Relaxed surfaces of MoZr5 (C2/m)

Miller indices refer to the conventional cell with roughly a = 10.8 Å, b = 4.9 Å, c = 5.9 Å, beta = 124.0°. A slab's termination, or an adsorbate's site, needn't be the most stable one. Unless it was free, the lattice is the bulk crystal's, which may come from another functional.

A (20-1) slab (6 Mo and 30 Zr atoms), relaxed in r2SCAN:
36
Lattice="5.8135 0 0 -1.6856 8.8854 0 0 0 30.1306" pbc="T T F"
Zr 0.063 8.089 7.9
Zr 4.724 0.564 8.576
Zr 0.613 4.936 8.604
Zr 3.701 6.293 9.092
Zr 1.817 1.961 9.202
Mo 1.418 7.401 10.027
Mo -0.552 2.935 10.15
Zr 2.766 4.132 10.769
Zr -0.988 8.572 10.762
Zr 3.699 1.049 11.552
Zr -0.146 5.416 11.58
Zr 2.955 6.718 12.531
Zr 0.966 2.272 12.589
Zr 3.972 3.574 13.506
Zr 0.202 7.998 13.543
Zr 4.81 0.467 14.326
Zr 1.069 4.909 14.299
Mo 4.528 5.996 15.019
Mo 2.464 1.558 15.111
Zr 0.11 2.646 15.831
Zr 2.182 7.087 15.804
Zr 3.02 3.981 16.625
Zr -0.709 8.442 16.587
Zr 0.212 5.283 17.542
Zr 4.038 0.837 17.6
Zr 1.324 2.139 18.55
Zr 3.294 6.506 18.579
Zr 4.226 3.422 19.362
Zr 0.481 7.868 19.369
Mo 1.731 4.619 19.98
Mo 5.575 0.154 20.104
Zr -0.638 5.594 20.929
Zr 3.291 1.262 21.039
Zr 0.566 2.619 21.526
Zr 2.268 6.991 21.555
Zr -0.57 8.351 22.231

A (001) slab (3 Mo and 15 Zr atoms), relaxed in r2SCAN with the first 6 atoms held:
18
Lattice="4.8987 0 0 2.4494 5.371 0 0 0 27.7329" pbc="T T F"
Mo 4.899 3.625 12.505
Zr 2.449 5.24 12.451
Zr 2.449 2.011 12.56
Zr 4.899 5.213 14.679
Zr 4.899 1.846 14.981
Zr 2.449 3.85 15.282
Zr 4.899 3.469 7.562
Zr 4.899 0.323 7.659
Mo 2.449 1.749 7.763
Zr 2.449 3.519 9.72
Zr 2.449 0.059 9.984
Zr 4.899 2.017 10.297
Zr 2.449 1.639 17.437
Mo 4.899 0.153 17.518
Zr 4.899 3.718 17.468
Zr 2.449 3.803 19.647
Zr 4.899 1.735 19.69
Zr 4.899 5.25 20.122

A (40-1) slab (10 Mo and 50 Zr atoms), relaxed in r2SCAN:
60
Lattice="9.7975 0 0 2.4494 10.0545 0 0 0 28.2235" pbc="T T F"
Mo 9.791 0.073 8.141
Zr 4.84 7.257 8.145
Zr 9.847 7.254 8.143
Zr 2.448 5.061 8.743
Zr 7.348 5.125 8.728
Zr 9.786 2.699 8.89
Zr 4.91 2.83 8.982
Zr 2.387 0.31 9.143
Zr 7.41 0.318 9.145
Zr 7.342 8.213 9.357
Zr 2.445 8.042 9.629
Mo 4.902 5.468 10.078
Mo 9.793 5.492 10.057
Zr 2.457 2.83 10.853
Zr 7.344 2.846 10.865
Zr 4.905 0.625 11.155
Zr 9.794 0.587 11.165
Zr 4.993 8.215 11.428
Zr 9.701 8.217 11.428
Zr 2.43 5.811 11.812
Zr 7.357 5.85 11.801
Zr 4.904 3.611 12.111
Zr 9.795 3.628 12.085
Mo 2.469 0.916 12.77
Mo 7.332 0.91 12.803
Zr 2.427 8.283 13.429
Zr 7.368 8.288 13.509
Zr 4.901 6.117 13.902
Zr 9.796 6.096 13.888
Zr 2.436 3.672 14.11
Zr 7.361 3.687 14.114
Zr 4.897 1.242 14.321
Zr 9.799 1.262 14.335
Zr 4.879 9.124 14.714
Zr 9.82 9.13 14.794
Mo 2.465 6.448 15.42
Mo 7.328 6.443 15.454
Zr 4.893 3.747 16.112
Zr 9.8 3.731 16.139
Zr 2.441 1.508 16.422
Zr 7.367 1.548 16.411
Zr 2.546 9.195 16.795
Zr 7.254 9.198 16.796
Zr 4.892 6.733 17.068
Zr 9.801 6.771 17.059
Zr 2.453 4.512 17.358
Zr 7.34 4.529 17.37
Mo 4.895 1.89 18.146
Mo 9.802 1.867 18.167
Zr 9.802 9.371 18.595
Zr 4.905 9.2 18.867
Zr 2.387 7.041 19.079
Zr 7.41 7.048 19.081
Zr 4.887 4.528 19.241
Zr 9.809 4.66 19.333
Zr 2.45 2.234 19.495
Zr 7.35 2.297 19.48
Zr 4.958 0.101 20.079
Zr 9.748 0.105 20.08
Mo 9.804 7.285 20.082

A (30-1) slab (12 Mo and 60 Zr atoms), relaxed in r2SCAN:
72
Lattice="9.7975 0 0 0 14.853 0 0 0 25.7418" pbc="T T F"
Zr 2.335 11.968 7.658
Zr 7.413 12.095 7.705
Zr 2.456 7.657 7.754
Zr 4.901 9.84 7.785
Zr 9.704 9.756 7.861
Mo 0.025 14.794 8.164
Zr 4.879 12.667 9.047
Zr 2.385 0.019 9.172
Zr 7.446 0.093 9.158
Zr 4.973 7.046 9.291
Zr 9.76 6.978 9.303
Mo 2.442 9.897 9.275
Mo 7.287 10.082 9.31
Zr 9.79 12.478 9.333
Zr 0.029 2.467 9.406
Zr 4.881 2.594 9.509
Zr 2.464 4.948 9.503
Zr 7.359 4.749 9.653
Zr 7.364 7.68 10.776
Zr 2.455 7.62 10.865
Zr 9.75 9.833 10.936
Zr 4.924 9.875 10.886
Mo 0.017 4.926 11.062
Mo 4.904 4.931 11.054
Zr 2.544 12.363 11.056
Zr 7.255 12.448 11.062
Zr 4.884 0.013 11.237
Zr 0.018 14.826 11.228
Zr 2.445 2.218 11.325
Zr 7.358 2.19 11.331
Zr 4.907 2.743 12.716
Zr 2.458 5.006 12.739
Zr 0.003 2.741 12.757
Zr 7.359 5.012 12.821
Zr 4.956 7.402 12.871
Zr 9.755 7.402 12.871
Zr 7.359 9.793 12.921
Mo 2.489 14.829 12.871
Mo 7.316 14.829 12.871
Zr 2.458 9.799 13.003
Zr 0.003 12.063 12.985
Zr 4.907 12.061 13.026
Zr 2.445 12.586 14.417
Zr 7.358 12.614 14.411
Zr 0.018 14.832 14.514
Zr 4.884 14.791 14.505
Zr 2.544 2.442 14.686
Zr 7.255 2.357 14.68
Mo 0.017 9.879 14.68
Mo 4.904 9.873 14.687
Zr 9.75 4.972 14.806
Zr 4.924 4.93 14.855
Zr 2.455 7.185 14.877
Zr 7.364 7.125 14.966
Zr 7.359 10.056 16.089
Zr 2.464 9.856 16.239
Zr 4.881 12.21 16.233
Zr 0.029 12.337 16.336
Zr 9.79 2.326 16.409
Mo 7.287 4.722 16.432
Zr 9.76 7.827 16.439
Mo 2.442 4.907 16.467
Zr 4.973 7.758 16.451
Zr 7.446 14.712 16.584
Zr 2.385 14.785 16.57
Zr 4.879 2.137 16.695
Mo 0.025 0.01 17.578
Zr 9.704 5.049 17.88
Zr 7.413 2.709 18.036
Zr 4.901 4.964 17.957
Zr 2.456 7.148 17.987
Zr 2.335 2.836 18.084

A (111) slab (10 Mo and 50 Zr atoms), relaxed in r2SCAN:
60
Lattice="5.9031 0 0 -2.4097 15.4556 0 0 0 29.2777" pbc="T T F"
Mo -2.182 15.424 8.094
Zr 3.404 4.314 8.279
Zr 2.224 12.047 8.268
Zr 2.406 1.22 8.558
Zr 1.238 9.022 8.781
Zr -0.833 13.226 9.043
Zr 0.448 5.398 9.073
Zr 5.395 2.274 9.309
Zr 4.15 10.031 9.399
Zr 3.18 6.906 9.555
Zr 1.928 14.527 9.678
Mo 2.073 3.453 10.328
Mo 0.89 11.155 10.344
Zr 0.889 0.017 11.021
Zr -0.317 7.669 11.071
Zr 4.541 4.62 11.329
Zr 3.323 12.296 11.391
Zr 3.665 1.285 11.817
Zr 2.489 8.97 11.799
Zr 1.593 5.685 12.201
Zr 0.37 13.384 12.217
Zr 0.589 2.552 12.432
Zr -0.618 10.237 12.44
Mo 4.103 6.864 13.2
Mo 2.892 14.596 13.193
Zr 2.844 3.417 13.985
Zr 1.633 11.131 14.002
Zr 1.843 0.275 14.237
Zr 0.634 7.995 14.26
Zr -0.219 4.692 14.639
Zr -1.424 12.42 14.639
Zr 4.83 1.388 15.018
Zr 3.622 9.109 15.041
Zr 2.621 5.966 15.293
Zr 1.422 13.708 15.276
Mo 1.362 2.52 16.078
Mo 0.163 10.243 16.085
Zr -1.027 6.831 16.845
Zr -2.23 14.602 16.837
Zr 3.872 3.699 17.077
Zr 2.686 11.455 17.06
Zr 2.976 0.414 17.478
Zr 1.8 8.098 17.46
Zr 0.924 4.763 17.949
Zr -0.268 12.543 17.887
Zr -0.121 1.714 18.207
Zr -1.327 9.367 18.256
Mo 2.166 13.684 18.933
Mo 3.392 5.93 18.95
Zr 1.127 10.312 19.6
Zr 2.285 2.477 19.723
Zr -1.095 14.809 19.878
Zr 0.069 7.11 19.969
Zr 5.017 3.985 20.205
Zr 3.888 11.613 20.235
Zr 4.227 0.361 20.496
Zr 3.059 8.163 20.72
Zr 2.061 5.069 20.998
Zr 0.831 12.792 21.01
Mo -0.666 9.415 21.184

A (011) slab (6 Mo and 30 Zr atoms), relaxed in r2SCAN:
36
Lattice="7.8211 0 0 -2.9341 9.5658 0 0 0 24.1294" pbc="T T F"
Zr -2.038 7.102 7.638
Zr 4.079 3.791 7.836
Zr 2.46 8.807 7.828
Zr 2.522 0.794 7.867
Zr 6.92 2.269 7.876
Mo 0.776 5.795 8.275
Zr 1.525 3.351 9.142
Mo 4.756 1.579 9.351
Zr 3.347 6.388 9.493
Zr -2.793 9.301 9.502
Zr -1.481 4.899 9.552
Zr 0.078 7.858 9.649
Zr 2.517 9.015 11
Zr -0.693 2.325 11.138
Zr 2.435 0.947 11.187
Zr 3.923 3.777 11.218
Mo 5.618 7.175 11.22
Zr 1.033 5.326 11.276
Mo 1.728 3.094 12.909
Zr -1.507 4.944 12.853
Zr 3.424 6.492 12.911
Zr 4.912 9.322 12.943
Zr 0.219 7.945 12.991
Zr 4.829 1.254 13.129
Zr -0.553 2.412 14.48
Zr 2.319 0.969 14.628
Zr 4 3.881 14.637
Zr 1.007 5.37 14.578
Mo 2.591 8.69 14.778
Zr -1.999 6.918 14.988
Mo -1.25 4.474 15.854
Zr 4.887 1.463 16.301
Zr 3.268 6.479 16.294
Zr 0.427 8 16.253
Zr 4.825 9.476 16.263
Zr 1.564 3.168 16.491

A (31-1) slab (10 Mo and 50 Zr atoms), relaxed in r2SCAN:
60
Lattice="5.8135 0 0 2.0858 15.5026 0 0 0 29.4537" pbc="T T F"
Zr 6.057 15.083 7.734
Zr 1.522 1.721 7.825
Zr 4.951 6.758 7.796
Zr 3.49 13.288 8.842
Zr 2.306 5.3 8.899
Zr 4.264 2.599 9.121
Zr 5.377 10.257 9.102
Mo 6.686 7.645 9.202
Mo 5.793 0.089 9.327
Zr 3.519 7.988 10.155
Zr 2.613 0.29 10.282
Zr 2.475 10.763 10.32
Zr 6.322 13.206 10.338
Zr 1.398 2.971 10.546
Zr 5.196 5.431 10.504
Zr 6.304 8.651 11.694
Mo 4.778 11.091 11.686
Zr 5.243 0.959 11.878
Mo 3.718 3.347 11.858
Zr 3.291 13.611 11.913
Zr 2.184 5.883 11.969
Zr 7.161 11.44 13.016
Zr 6.096 3.702 13.201
Zr 3.269 8.953 13.198
Zr 2.215 1.208 13.372
Zr 6.184 14.148 13.423
Zr 5.126 6.406 13.465
Zr 4.223 11.986 14.508
Zr 3.154 4.239 14.639
Mo 1.686 6.747 14.727
Mo 2.729 14.499 14.727
Zr 6.031 9.256 14.815
Zr 4.962 1.508 14.946
Zr 4.059 7.089 15.989
Zr 5.086 14.849 16.031
Zr 6.97 12.287 16.082
Zr 5.915 4.541 16.256
Zr 3.089 9.792 16.253
Zr 2.023 2.054 16.437
Zr 1.187 7.612 17.485
Zr 2.166 15.386 17.541
Mo 5.467 10.147 17.596
Zr 3.942 12.536 17.576
Mo 4.407 2.403 17.767
Zr 2.881 4.844 17.76
Zr 3.989 8.063 18.95
Zr 1.973 10.524 18.908
Zr 2.863 0.288 19.116
Zr 0.896 2.732 19.134
Zr 6.572 13.204 19.172
Zr 5.665 5.506 19.299
Mo 3.392 13.405 20.127
Mo 2.499 5.849 20.252
Zr 4.921 10.895 20.333
Zr 3.808 3.238 20.351
Zr 5.695 0.207 20.612
Zr 6.878 8.195 20.555
Zr 1.849 11.774 21.629
Zr 4.234 6.736 21.657
Zr 5.213 13.914 21.72
